Relaxed crystal structures

PdZrO3 (P4/mmm), relaxed in r2SCAN:
{"group": "P4/mmm", "cell": {"a": 4.04, "c": 9.023}, "sites": [["Pd", "2e", 0, 0.5, 0.5], ["Zr", "2g", 0, 0, 0.216], ["O", "1a", 0, 0, 0], ["O", "1d", 0.5, 0.5, 0.5], ["O", "4i", 0, 0.5, 0.2757]]}

PdZrO3 (P-1), relaxed in r2SCAN:
{"group": "P-1", "cell": {"a": 6.106, "b": 5.164, "c": 5.409, "alpha": 83.26, "beta": 77.17, "gamma": 121.34}, "sites": [["Zr", "2i", 0.7135, 0.8753, 0.9491], ["Pd", "2i", 0.3253, 0.6533, 0.5195], ["O", "2i", 0.8898, 0.7637, 0.2022], ["O", "2i", 0.5556, 0.0665, 0.2248], ["O", "2i", 0.3234, 0.4569, 0.2249]]}

PdZrO3 (P-1), relaxed in r2SCAN:
{"group": "P-1", "cell": {"a": 3.515, "b": 5.559, "c": 12.286, "alpha": 86.91, "beta": 88.21, "gamma": 90.29}, "sites": [["Zr", "2i", 0.2484, 0.2342, 0.0476], ["Zr", "2i", 0.7096, 0.5286, 0.2551], ["Pd", "2i", 0.025, 0.0087, 0.3147], ["Pd", "1g", 0, 0.5, 0.5], ["Pd", "1f", 0.5, 0, 0.5], ["O", "2i", 0.7433, 0.0393, 0.0689], ["O", "2i", 0.7368, 0.5084, 0.0817], ["O", "2i", 0.2192, 0.7279, 0.2366], ["O", "2i", 0.2345, 0.2822, 0.2183], ["O", "2i", 0.74, 0.7507, 0.4052], ["O", "2i", 0.7501, 0.2743, 0.3964]]}

PdZrO3 (P-1), relaxed in r2SCAN:
{"group": "P-1", "cell": {"a": 3.575, "b": 5.481, "c": 48.883, "alpha": 89, "beta": 89.67, "gamma": 90.11}, "sites": [["Zr", "2i", -0.2495, 0.2634, -0.0127], ["Zr", "2i", 0.7446, 1.0873, 0.0627], ["Zr", "2i", 0.2436, 0.5605, 0.0881], ["Zr", "2i", 0.7385, 0.9105, 0.1382], ["Zr", "2i", 0.2373, 0.3839, 0.1635], ["Zr", "2i", 0.7355, 0.7321, 0.2137], ["Zr", "2i", 0.2376, 0.2057, 0.2386], ["Zr", "2i", 0.708, 0.5295, 0.2898], ["O", "2i", 0.7483, 0.0199, 0.02], ["O", "2i", 0.7486, 0.5451, 0.0172], ["O", "2i", 0.2457, 0.8041, 0.0554], ["O", "2i", 0.2455, 0.2788, 0.0582], ["O", "2i", 0.7424, -0.1563, 0.0954], ["O", "2i", 0.7427, 0.369, 0.0926], ["O", "2i", 0.2393, 1.1022, 0.1336], ["O", "2i", 0.2399, 0.6277, 0.1308], ["O", "2i", 0.7366, 1.1923, 0.168], ["O", "2i", 0.7369, 0.6665, 0.1708], ["O", "2i", 0.2369, 0.923, 0.2089], ["O", "2i", 0.232, 0.4506, 0.2063], ["O", "2i", 0.7353, 1.0149, 0.2431], ["O", "2i", 0.7235, 0.4889, 0.2467], ["O", "2i", 0.2174, 0.7254, 0.2856], ["O", "2i", 0.2396, 0.2754, 0.281], ["Pd", "2i", 0.0301, 0.0134, 0.3054], ["O", "2i", 0.7464, 0.7636, 0.3275], ["O", "2i", 0.7573, 0.2859, 0.3255], ["Pd", "2i", 0.5161, 0.0222, 0.352], ["Pd", "2i", 0.0063, 0.5206, 0.3514], ["O", "2i", 0.2606, 0.7683, 0.3763], ["O", "2i", 0.2631, 0.2684, 0.3761], ["Pd", "2i", 0.0107, 0.015, 0.4011], ["Pd", "2i", 0.5103, 0.5149, 0.4009], ["O", "2i", 0.7568, 0.7614, 0.4258], ["O", "2i", 0.7575, 0.2613, 0.4257], ["Pd", "2i", 0.5048, 0.0076, 0.4505], ["Pd", "2i", 0.0048, 0.5076, 0.4505], ["O", "2i", 0.2523, 0.7539, 0.4753], ["O", "2i", 0.2525, 0.2537, 0.4752], ["Pd", "1b", 0, 0, 0.5], ["Pd", "1h", 0.5, 0.5, 0.5]]}

PdZrO3 (P21), relaxed in r2SCAN:
{"group": "P2_1", "cell": {"a": 5.259, "b": 3.882, "c": 46.138, "beta": 89.18}, "sites": [["Zr", "2a", 0.234, 0.2499, 0.0184], ["Zr", "2a", 0.7566, 0.7499, 0.0554], ["Zr", "2a", 0.2245, 0.2497, 0.0922], ["Zr", "2a", 0.747, 0.75, 0.1294], ["Zr", "2a", 0.2146, 0.2487, 0.1659], ["Zr", "2a", 0.7363, 0.7483, 0.2035], ["Zr", "2a", 0.2012, 0.2452, 0.2393], ["Zr", "2a", 0.717, 0.7447, 0.278], ["O", "2a", 0.0552, 0.7584, 0.0185], ["O", "2a", 0.5674, 0.9011, 0.0185], ["O", "2a", 0.9355, 0.2583, 0.0554], ["O", "2a", 0.4232, 0.4011, 0.0554], ["O", "2a", 0.0458, 0.7582, 0.0923], ["O", "2a", 0.5582, 0.9014, 0.0923], ["O", "2a", 0.9262, 0.258, 0.1292], ["O", "2a", 0.4139, 0.4014, 0.1292], ["O", "2a", 0.0358, 0.7573, 0.1661], ["O", "2a", 0.5483, 0.9023, 0.1662], ["O", "2a", 0.9172, 0.256, 0.203], ["O", "2a", 0.4035, 0.4027, 0.203], ["O", "2a", 0.0189, 0.7535, 0.2402], ["O", "2a", 0.5409, 0.9102, 0.2402], ["O", "2a", 0.8939, 0.2618, 0.2771], ["O", "2a", 0.4033, 0.4345, 0.2745], ["Pd", "2a", 0.204, 0.1213, 0.3001], ["O", "2a", 0.9773, 0.7982, 0.3208], ["O", "2a", 0.4992, 0.8648, 0.3186], ["Pd", "2a", 0.2495, 0.5952, 0.3463], ["Pd", "2a", 0.7467, 0.0801, 0.3458], ["O", "2a", 0.0037, 0.3308, 0.3716], ["O", "2a", 0.5045, 0.3528, 0.3713], ["Pd", "2a", 0.2565, 0.0936, 0.3973], ["Pd", "2a", 0.7561, 0.5919, 0.3971], ["O", "2a", 0.006, 0.8381, 0.4228], ["O", "2a", 0.5061, 0.8456, 0.4229], ["Pd", "2a", 0.2546, 0.5919, 0.4486], ["Pd", "2a", 0.7547, 0.0916, 0.4486], ["O", "2a", 0.0025, 0.3404, 0.4743], ["O", "2a", 0.5025, 0.3432, 0.4743], ["Pd", "2a", 0.25, 0.0918, 0.5]]}

PdZrO3 (C2), relaxed in r2SCAN:
{"group": "C2", "cell": {"a": 45.477, "b": 5.245, "c": 8.096, "beta": 90.83}, "sites": [["Zr", "4c", 0.2675, 0.04, 0.1506], ["Zr", "4c", 0.2695, 0.9524, 0.5933], ["Zr", "4c", 0.3071, 0.5417, 0.3429], ["Zr", "4c", 0.3054, 0.4526, 0.8936], ["Zr", "4c", 0.3422, 0.061, 0.6266], ["Zr", "4c", 0.3428, 0.9411, 0.0824], ["Zr", "4c", 0.3828, 0.5269, 0.8183], ["Zr", "4c", 0.3814, 0.4589, 0.3229], ["O", "4c", 0.263, 0.2976, 0.9606], ["O", "4c", 0.2744, 0.6984, 0.7846], ["O", "4c", 0.2742, 0.2506, 0.3745], ["O", "4c", 0.263, 0.7449, 0.37], ["O", "4c", 0.3114, 0.7953, 0.5336], ["O", "4c", 0.3003, 0.2084, 0.6963], ["O", "4c", 0.3001, 0.7385, 0.1161], ["O", "4c", 0.3114, 0.2304, 0.1126], ["O", "4c", 0.339, 0.2841, 0.4177], ["O", "4c", 0.3479, 0.7222, 0.2916], ["O", "4c", 0.3489, 0.2525, 0.856], ["O", "4c", 0.3383, 0.7395, 0.8656], ["O", "4c", 0.3847, 0.64, 0.0736], ["O", "4c", 0.3771, 0.1672, 0.1635], ["O", "4c", 0.3762, 0.7991, 0.6399], ["O", "4c", 0.3842, 0.3174, 0.5965], ["Pd", "4c", 0.4041, -0.0306, 0.0094], ["Pd", "4c", 0.4035, 1.0093, 0.505], ["O", "4c", 0.4215, 0.2596, 0.8771], ["O", "4c", 0.4254, 0.7427, 0.8572], ["O", "4c", 0.4252, 0.2488, 0.3607], ["O", "4c", 0.4205, 0.7276, 0.3681], ["Pd", "4c", 0.4496, 0.0109, 0.7468], ["Pd", "4c", 0.4497, -0.0141, 0.2475], ["Pd", "4c", 0.4494, 0.4954, 0.9926], ["Pd", "4c", 0.4489, 0.5005, 0.4899], ["O", "4c", 0.4745, 0.2445, 0.1272], ["O", "4c", 0.4751, 0.7438, 0.1208], ["O", "4c", 0.4747, 0.2561, 0.6199], ["O", "4c", 0.4741, 0.7552, 0.6234], ["Pd", "4c", 0.5002, 0.5005, 0.2513], ["Pd", "2a", 0, 0.4976, 0], ["Pd", "2b", 0, 0.5032, 0.5]]}

PdZrO3 (P21/m), relaxed in r2SCAN:
{"group": "P2_1/m", "cell": {"a": 7.802, "b": 3.139, "c": 5.946, "beta": 77.03}, "sites": [["Zr", "2e", 0.1802, 0.25, 0.0347], ["Pd", "2e", 0.4861, 0.75, 0.2636], ["O", "2e", 0.025, 0.75, 0.1682], ["O", "2e", 0.3287, 0.75, 0.819], ["O", "2e", 0.3182, 0.25, 0.2933]]}

PdZrO3 (P-1), relaxed in r2SCAN:
{"group": "P-1", "cell": {"a": 3.538, "b": 5.47, "c": 49.677, "alpha": 93.09, "beta": 89.64, "gamma": 89.93}, "sites": [["Zr", "2i", 0.2487, 0.7455, 0.012], ["Zr", "2i", 0.7443, 0.0855, 0.0632], ["Zr", "2i", 0.2422, 0.5972, 0.0874], ["Zr", "2i", 0.7375, 0.3392, 0.1395], ["Zr", "2i", 0.2354, 0.851, 0.1634], ["Zr", "2i", 0.7303, 0.1577, 0.2156], ["Zr", "2i", 0.23, 0.6695, 0.2396], ["Zr", "2i", 0.7097, 0.402, 0.2916], ["O", "2i", 0.7482, 0.0291, 0.0201], ["O", "2i", 0.7485, 0.5538, 0.0172], ["O", "2i", 0.2451, 0.8331, 0.0543], ["O", "2i", 0.2445, 0.3056, 0.0594], ["O", "2i", 0.7414, 0.3518, 0.0966], ["O", "2i", 0.7417, 0.8201, 0.0912], ["O", "2i", 0.2383, 0.5838, 0.1302], ["O", "2i", 0.238, 0.1166, 0.1356], ["O", "2i", 0.7345, 0.1046, 0.1728], ["O", "2i", 0.7352, 0.6319, 0.1673], ["O", "2i", 0.2322, 0.905, 0.2062], ["O", "2i", 0.2295, 0.377, 0.2118], ["O", "2i", 0.7241, 0.4245, 0.2491], ["O", "2i", 0.7295, 0.8918, 0.2433], ["O", "2i", 0.2178, 0.2023, 0.2871], ["O", "2i", 0.236, 0.6511, 0.2822], ["Pd", "2i", 0.0296, 0.921, 0.3065], ["O", "2i", 0.7473, 0.1787, 0.3287], ["O", "2i", 0.7563, 0.6562, 0.3268], ["Pd", "2i", 0.5167, 0.9286, 0.353], ["Pd", "2i", 0.0069, 0.4299, 0.3524], ["O", "2i", 0.2613, 0.1907, 0.3771], ["O", "2i", 0.2633, 0.6905, 0.377], ["Pd", "2i", 0.0111, 0.9523, 0.4018], ["Pd", "2i", 0.5107, 0.4523, 0.4016], ["O", "2i", 0.7572, 0.2141, 0.4263], ["O", "2i", 0.7578, 0.7141, 0.4262], ["Pd", "2i", 0.505, 0.9761, 0.4509], ["Pd", "2i", 0.005, 0.476, 0.4508], ["O", "2i", 0.2524, 0.238, 0.4754], ["O", "2i", 0.2526, 0.7381, 0.4754], ["Pd", "1b", 0, 0, 0.5], ["Pd", "1h", 0.5, 0.5, 0.5]]}

PdZrO3 (P21), relaxed in r2SCAN:
{"group": "P2_1", "cell": {"a": 5.319, "b": 3.783, "c": 46.887, "beta": 90.72}, "sites": [["Zr", "2a", 0.2409, 0.2662, 0.0184], ["Zr", "2a", 0.7665, 0.7659, 0.0554], ["Zr", "2a", 0.2482, 0.2661, 0.0921], ["Zr", "2a", 0.7732, 0.7647, 0.1293], ["Zr", "2a", 0.2543, 0.2643, 0.1656], ["Zr", "2a", 0.778, 0.7585, 0.2036], ["Zr", "2a", 0.2512, 0.25, 0.2386], ["Zr", "2a", 0.7178, 0.6602, 0.2813], ["O", "2a", 0.0618, 0.7577, 0.0184], ["O", "2a", 0.5725, 0.6387, 0.0185], ["O", "2a", 0.9457, 0.2576, 0.0553], ["O", "2a", 0.4351, 0.1389, 0.0553], ["O", "2a", 0.0694, 0.7573, 0.0922], ["O", "2a", 0.58, 0.639, 0.0923], ["O", "2a", 0.9527, 0.2562, 0.1291], ["O", "2a", 0.4426, 0.1407, 0.129], ["O", "2a", 0.0766, 0.7541, 0.1659], ["O", "2a", 0.5853, 0.6427, 0.1661], ["O", "2a", 0.954, 0.2474, 0.2023], ["O", "2a", 0.4505, 0.151, 0.203], ["O", "2a", 0.0853, 0.7363, 0.2372], ["O", "2a", 0.5842, 0.659, 0.2409], ["O", "2a", 0.9266, 0.1946, 0.2765], ["O", "2a", 0.4563, 0.2169, 0.2772], ["Pd", "2a", 0.2044, -0.0127, 0.3009], ["O", "2a", 0.9607, 0.693, 0.3222], ["O", "2a", 0.4842, 0.7131, 0.3202], ["Pd", "2a", 0.2289, 0.4684, 0.3476], ["Pd", "2a", 0.7268, 0.9568, 0.3469], ["O", "2a", 0.9825, 0.2133, 0.3726], ["O", "2a", 0.4832, 0.2191, 0.3724], ["Pd", "2a", 0.2372, 0.9674, 0.3981], ["Pd", "2a", 0.7369, 0.4666, 0.3979], ["O", "2a", -0.0094, 0.7151, 0.4235], ["O", "2a", 0.4906, 0.717, 0.4235], ["Pd", "2a", 0.2438, 0.4659, 0.449], ["Pd", "2a", 0.7439, 0.9659, 0.449], ["O", "2a", -0.003, 0.2155, 0.4745], ["O", "2a", 0.497, 0.2163, 0.4745], ["Pd", "2a", 0.25, 0.9658, 0.5]]}

PdZrO3 (P21), relaxed in r2SCAN:
{"group": "P2_1", "cell": {"a": 5.502, "b": 3.554, "c": 24.536, "beta": 93.85}, "sites": [["Pd", "2a", 0.209, 0, 0.3087], ["Pd", "2a", 0.2213, 0.492, 0.402], ["Pd", "2a", 0.2499, 0.9919, 0.5004], ["Pd", "2a", 0.2775, 0.4818, 0.5993], ["Zr", "2a", 0.0159, 0.6992, 0.8247], ["Zr", "2a", 0.2316, 0.6934, 0.975], ["Zr", "2a", 0.3134, 0.1783, 0.7221], ["Zr", "2a", 0.4476, 0.6962, 0.1259], ["O", "2a", 0.0144, 0.7411, 0.5496], ["O", "2a", 0.0366, 0.1935, 0.9655], ["O", "2a", 0.0544, 0.2291, 0.6508], ["O", "2a", 0.0649, 0.7045, 0.7398], ["O", "2a", 0.1784, 0.6978, 0.1846], ["O", "2a", 0.2533, 0.1967, 0.1159], ["O", "2a", 0.2758, 0.6923, 0.8893], ["O", "2a", 0.2936, 0.1876, 0.8084], ["O", "2a", 0.469, 0.7193, 0.3531], ["O", "2a", 0.4877, 0.1857, 0.2691], ["O", "2a", 0.486, 0.2382, 0.4506], ["O", "2a", 0.4912, 0.6943, 0.0401]]}

PdZrO3 (P-1), relaxed in r2SCAN:
{"group": "P-1", "cell": {"a": 3.332, "b": 5.927, "c": 49.303, "alpha": 87.54, "beta": 89.52, "gamma": 89.54}, "sites": [["Pd", "2i", -0.0016, 0.3681, 0.0267], ["Pd", "2i", 0.4991, 0.8679, 0.0268], ["Pd", "2i", -0.0026, 0.104, 0.0802], ["Pd", "2i", 0.5005, 0.6033, 0.0803], ["Pd", "2i", 0.0055, 0.839, 0.1337], ["Pd", "2i", 0.5197, 0.336, 0.1339], ["Pd", "2i", 0.0414, 0.5697, 0.1856], ["Pd", "2i", 0.5882, 0.0609, 0.1878], ["Zr", "2i", 0.3043, 0.81, 0.2415], ["Zr", "2i", 0.7856, 0.3178, 0.257], ["Zr", "2i", 0.2746, 0.0723, 0.3137], ["Zr", "2i", 0.7756, 0.5846, 0.3286], ["Zr", "2i", 0.2649, 0.3408, 0.3853], ["Zr", "2i", 0.7653, 0.853, 0.4001], ["Zr", "2i", 0.2548, 0.6096, 0.4568], ["Zr", "2i", 0.7552, 0.1217, 0.4716], ["O", "2i", 0.5014, 0.1931, 0.0132], ["O", "2i", 0.4956, 0.5429, 0.0403], ["O", "2i", 0.5008, 0.9288, 0.0667], ["O", "2i", 0.4949, 0.2784, 0.0938], ["O", "2i", 0.5109, 0.6629, 0.1203], ["O", "2i", 0.5037, 0.0128, 0.1476], ["O", "2i", 0.5611, 0.3886, 0.1738], ["O", "2i", 0.527, 0.7425, 0.2], ["O", "2i", 0.7829, 0.0549, 0.228], ["O", "2i", 0.287, 0.4437, 0.2377], ["O", "2i", 0.7899, 0.6856, 0.2611], ["O", "2i", 0.2816, 0.0761, 0.2708], ["O", "2i", 0.7771, 0.3132, 0.2998], ["O", "2i", 0.2771, 0.7096, 0.3093], ["O", "2i", 0.7734, 0.9476, 0.333], ["O", "2i", 0.273, 0.344, 0.3425], ["O", "2i", 0.7673, 0.5813, 0.3713], ["O", "2i", 0.2667, 0.9781, 0.3808], ["O", "2i", 0.7635, 0.2158, 0.4046], ["O", "2i", 0.2629, 0.6127, 0.414], ["O", "2i", 0.7572, 0.8499, 0.4429], ["O", "2i", 0.2566, 0.2468, 0.4523], ["O", "2i", 0.7534, 0.4845, 0.4761], ["O", "2i", 0.2528, 0.8814, 0.4856]]}
